Relaxed structures from a DFT study of the gas-phase reaction Hf(MeCp)2(CH3)2 + Si(NH2)4 → Hf(NHSi(NH2)3)(MeCp)(CH3)2 + MeCpH; second reactant: a molecular model of an amino group, surface modeled: silicon nitride, MeCpH: 1-methylcyclopentadiene

They can include metastable forms and fragments. Learned potentials proposed many of the starting structures.

A free molecule (8 C, 20 H, 1 Hf, 4 N and 1 Si atoms, singlet), relaxed in ωB97X-D3(BJ):
34
pbc="F F F"
Hf -0.643 -0.143 0.008
C -0.743 1.983 -0.821
H -1.6 2.473 -0.315
H 0.151 2.57 -0.532
H -0.883 2.143 -1.902
C -2.221 -0.583 1.6
H -3.005 -1.323 1.374
H -2.737 0.367 1.847
H -1.735 -0.918 2.538
C 0.91 -0.351 -3.112
H 0.967 -0.774 -4.129
H 0.764 0.735 -3.207
H 1.881 -0.52 -2.622
C -0.207 -0.978 -2.325
C -1.565 -0.557 -2.304
H -1.973 0.29 -2.853
C -2.285 -1.403 -1.43
H -3.342 -1.317 -1.179
C -1.382 -2.366 -0.912
H -1.622 -3.147 -0.192
C -0.111 -2.113 -1.479
H 0.8 -2.675 -1.277
N 1.319 -0.591 0.607
H 1.998 -1.236 0.239
Si 1.7 0.566 1.776
N 2.328 -0.12 3.207
H 2.678 0.431 3.973
H 2.118 -1.069 3.466
N 2.71 1.917 1.448
H 3.708 1.799 1.534
H 2.492 2.52 0.668
N 0.045 1.218 1.868
H -0.049 2.217 1.741
H -0.469 0.954 2.699
